Relaxed structures: Pm-3m TmAu(110) on P63mc CdS(11-20)

6 cells of TmAu(110) on 2 of CdS(11-20), with [001] along [0001]; the film is strained by −3.5% and −3.7% in the plane and +3.8% along its normal. The learned potential PET-MAD placed the film on the substrate, for up to three pairs of terminations. DFT then relaxed up to 6 Å on each side of the interface, with the rest of the substrate held and the rest of the film rigid, and the same atoms of each slab alone.

The interface (30 Au, 36 Cd, 36 S and 30 Tm atoms), relaxed in r2SCAN+rVV10:
132
Lattice="6.7608 0 0 0 14.3734 0 0 0 43.2" pbc="T T F"
S 0.743 2.268 6.533
S 4.123 4.918 6.537
S 0.743 9.455 6.533
S 4.123 12.104 6.537
Cd 3.047 2.802 7.152
Cd 6.428 4.382 7.152
Cd 3.047 9.989 7.152
Cd 6.428 11.569 7.152
Cd 6.753 1.165 8.655
Cd 3.371 6.02 8.658
Cd 6.753 8.352 8.655
Cd 3.371 13.207 8.658
S 4.187 1.238 8.755
S 0.806 5.948 8.755
S 4.187 8.425 8.755
S 0.806 13.135 8.755
S 0.809 2.373 10.776
Cd 3.357 2.417 10.848
S 4.19 4.813 10.778
Cd 6.738 4.767 10.848
S 0.809 9.56 10.776
Cd 3.357 9.604 10.848
S 4.19 11.999 10.778
Cd 6.738 11.954 10.848
Cd 0.003 1.198 12.874
S 4.223 1.198 12.874
S 0.842 5.989 12.874
Cd 3.383 5.989 12.874
Cd 0.003 8.384 12.874
S 4.223 8.384 12.874
S 0.842 13.176 12.874
Cd 3.383 13.176 12.874
S 0.842 2.396 14.948
Cd 3.383 2.396 14.948
Cd 0.003 4.791 14.948
S 4.223 4.791 14.948
S 0.842 9.582 14.948
Cd 3.383 9.582 14.948
Cd 0.003 11.978 14.948
S 4.223 11.978 14.948
Cd 0.003 1.198 17.023
S 4.223 1.198 17.023
S 0.842 5.989 17.023
Cd 3.383 5.989 17.023
Cd 0.003 8.384 17.023
S 4.223 8.384 17.023
S 0.842 13.176 17.023
Cd 3.383 13.176 17.023
S 4.247 4.724 19.018
S 0.868 9.646 19.019
Cd 3.326 2.375 19.063
Cd 0.017 4.727 19.074
Cd 3.398 9.644 19.076
Cd 6.709 11.995 19.062
S 0.804 2.32 19.186
S 4.186 12.05 19.185
Cd 3.376 5.925 21.006
Cd 6.757 8.443 21.006
S 0.857 6.045 21.066
S 4.238 8.323 21.066
S 4.228 1.337 21.159
S 0.85 13.028 21.16
Cd 0 1.057 21.265
Cd 3.383 13.307 21.268
S 3.944 4.936 23.38
S 0.56 9.427 23.381
Cd 3.765 2.241 23.473
Cd 0.373 12.126 23.473
Cd 0.526 6.52 23.566
Cd 3.908 7.839 23.567
S 0.663 1.284 23.738
S 4.068 13.073 23.734
Tm 5.669 0.048 25.421
Tm 2.29 14.31 25.4
Tm 5.594 4.722 25.593
Tm 2.315 4.786 25.604
Tm 2.202 9.602 25.605
Tm 5.684 9.607 25.59
Au 3.924 2.315 26.166
Au 0.619 2.464 26.18
Au 0.545 7.064 26.242
Au 3.964 7.295 26.243
Au 3.951 11.891 26.18
Au 0.566 12.043 26.166
Au 0.616 0.004 28.012
Au 3.926 14.353 28.013
Au 3.965 4.743 28.07
Au 0.533 9.614 28.069
Au 0.561 4.792 28.218
Au 3.981 9.566 28.225
Tm 5.652 2.34 28.462
Tm 2.268 2.37 28.492
Tm 2.256 7.188 28.508
Tm 5.636 7.169 28.523
Tm 2.264 11.976 28.475
Tm 5.643 12.03 28.477
Au 0.575 2.387 30.965
Au 3.955 2.387 30.965
Tm 2.265 4.782 30.965
Tm 5.645 4.782 30.965
Au 0.575 7.178 30.965
Au 3.955 7.178 30.965
Tm 2.265 9.573 30.965
Tm 5.645 9.573 30.965
Au 0.575 11.969 30.965
Au 3.955 11.969 30.965
Tm 2.265 14.364 30.965
Tm 5.645 14.364 30.965
Tm 2.269 2.383 33.558
Tm 5.649 2.383 33.558
Tm 2.269 7.174 33.558
Tm 5.649 7.174 33.558
Tm 2.269 11.965 33.558
Tm 5.649 11.965 33.558
Au 0.579 4.778 33.914
Au 3.96 4.778 33.914
Au 0.579 9.569 33.914
Au 3.96 9.569 33.914
Au 0.579 14.36 33.914
Au 3.96 14.36 33.914
Au 0.575 2.384 36.018
Au 3.955 2.384 36.018
Au 0.575 7.175 36.018
Au 3.955 7.175 36.018
Au 0.575 11.966 36.018
Au 3.955 11.966 36.018
Tm 2.266 4.781 36.454
Tm 5.647 4.781 36.454
Tm 2.266 9.572 36.454
Tm 5.647 9.572 36.454
Tm 2.266 14.363 36.454
Tm 5.647 14.363 36.454

The strained slab of Pm-3m TmAu(110) alone (30 Au and 30 Tm atoms), relaxed in r2SCAN+rVV10:
60
Lattice="6.7608 0 0 0 14.3734 0 0 0 24" pbc="T T F"
Tm 2.233 4.775 6.752
Tm 5.613 4.775 6.752
Tm 2.233 9.566 6.752
Tm 5.613 9.566 6.752
Tm 2.233 14.357 6.752
Tm 5.613 14.357 6.752
Au 0.542 2.379 7.111
Au 3.923 2.379 7.111
Au 0.542 7.17 7.111
Au 3.923 7.17 7.111
Au 0.542 11.961 7.111
Au 3.923 11.961 7.111
Au 0.543 4.774 9.239
Au 3.923 4.774 9.239
Au 0.543 9.566 9.239
Au 3.923 9.566 9.239
Au 0.543 14.357 9.239
Au 3.923 14.357 9.239
Tm 2.233 2.379 9.477
Tm 5.613 2.379 9.477
Tm 2.233 7.17 9.477
Tm 5.613 7.17 9.477
Tm 2.233 11.961 9.477
Tm 5.613 11.961 9.477
Au 0.541 2.38 11.985
Au 3.922 2.38 11.985
Tm 2.232 4.776 11.985
Tm 5.612 4.776 11.985
Au 0.541 7.171 11.985
Au 3.922 7.171 11.985
Tm 2.232 9.567 11.985
Tm 5.612 9.567 11.985
Au 0.541 11.963 11.985
Au 3.922 11.963 11.985
Tm 2.232 14.358 11.985
Tm 5.612 14.358 11.985
Tm 2.235 2.376 14.577
Tm 5.616 2.376 14.577
Tm 2.235 7.168 14.577
Tm 5.616 7.168 14.577
Tm 2.235 11.959 14.577
Tm 5.616 11.959 14.577
Au 0.546 4.772 14.933
Au 3.926 4.772 14.933
Au 0.546 9.563 14.933
Au 3.926 9.563 14.933
Au 0.546 14.354 14.933
Au 3.926 14.354 14.933
Au 0.542 2.378 17.037
Au 3.922 2.378 17.037
Au 0.542 7.169 17.037
Au 3.922 7.169 17.037
Au 0.542 11.96 17.037
Au 3.922 11.96 17.037
Tm 2.233 4.774 17.474
Tm 5.614 4.774 17.474
Tm 2.233 9.566 17.474
Tm 5.614 9.566 17.474
Tm 2.233 14.357 17.474
Tm 5.614 14.357 17.474
